Relaxed crystal structures

RbLiWO4 (I-4), relaxed in HSE06:
{"group": "I-4", "cell": {"a": 5.793, "c": 8.026}, "sites": [["Rb", "2a", 0, 0, 0], ["Li", "2c", 0, 0.5, 0.25], ["W", "2b", 0, 0, 0.5], ["O", "8g", 0.0963, 0.2312, 0.3734]]}

LiAlSiO4 (I-4), relaxed in HSE06:
{"group": "I-4", "cell": {"a": 4.482, "c": 8.025}, "sites": [["Li", "2a", 0, 0, 0], ["Al", "2c", 0, 0.5, 0.25], ["Si", "2b", 0, 0, 0.5], ["O", "8g", 0.1714, 0.2469, 0.3856]]}

LiLaSiO4 (I-4), relaxed in HSE06:
{"group": "I-4", "cell": {"a": 5.174, "c": 6.443}, "sites": [["La", "2a", 0, 0, 0], ["Li", "2c", 0, 0.5, 0.25], ["Si", "2b", 0, 0, 0.5], ["O", "8g", 0.1617, 0.2014, 0.3542]]}

LiYSiO4 (I-4), relaxed in HSE06:
{"group": "I-4", "cell": {"a": 5.007, "c": 6.075}, "sites": [["Y", "2a", 0, 0, 0], ["Li", "2c", 0, 0.5, 0.25], ["Si", "2b", 0, 0, 0.5], ["O", "8g", 0.1787, 0.1994, 0.3476]]}

LiAcSiO4 (I-4), relaxed in HSE06:
{"group": "I-4", "cell": {"a": 5.269, "c": 6.657}, "sites": [["Ac", "2a", 0, 0, 0], ["Li", "2c", 0, 0.5, 0.25], ["Si", "2b", 0, 0, 0.5], ["O", "8g", 0.1504, 0.2037, 0.3581]]}

LiYHfO4 (I-4m2), relaxed in HSE06:
{"group": "I-4m2", "cell": {"a": 4.212, "c": 10.449}, "sites": [["Y", "2a", 0, 0, 0], ["Li", "2b", 0, 0, 0.5], ["Hf", "2c", 0, 0.5, 0.25], ["O", "4e", 0, 0, 0.2227], ["O", "4f", 0, 0.5, 0.0491]]}

LiScHfO4 (I-4m2), relaxed in HSE06:
{"group": "I-4m2", "cell": {"a": 4.07, "c": 10.115}, "sites": [["Sc", "2a", 0, 0, 0], ["Li", "2b", 0, 0, 0.5], ["Hf", "2c", 0, 0.5, 0.25], ["O", "4e", 0, 0, 0.2113], ["O", "4f", 0, 0.5, 0.0397]]}

LiScHfO4 (P2/m), relaxed in HSE06:
{"group": "P2/m", "cell": {"a": 5.5, "b": 3.169, "c": 5.339, "beta": 111.58}, "sites": [["Sc", "1a", 0, 0, 0], ["Hf", "1e", 0.5, 0.5, 0], ["Li", "1g", 0.5, 0, 0.5], ["O", "2m", 0.2692, 0, 0.7931], ["O", "2n", 0.7478, 0.5, 0.7867]]}

LiAcTiO4 (I-4), relaxed in HSE06:
{"group": "I-4", "cell": {"a": 5.394, "c": 6.831}, "sites": [["Ac", "2a", 0, 0, 0], ["Li", "2c", 0, 0.5, 0.25], ["Ti", "2b", 0, 0, 0.5], ["O", "8g", 0.1704, 0.2144, 0.3473]]}

LiBaTaO4 (I-4), relaxed in HSE06:
{"group": "I-4", "cell": {"a": 5.639, "c": 7.348}, "sites": [["Ba", "2a", 0, 0, 0], ["Li", "2c", 0, 0.5, 0.25], ["Ta", "2b", 0, 0, 0.5], ["O", "8g", 0.1498, 0.2224, 0.3552]]}
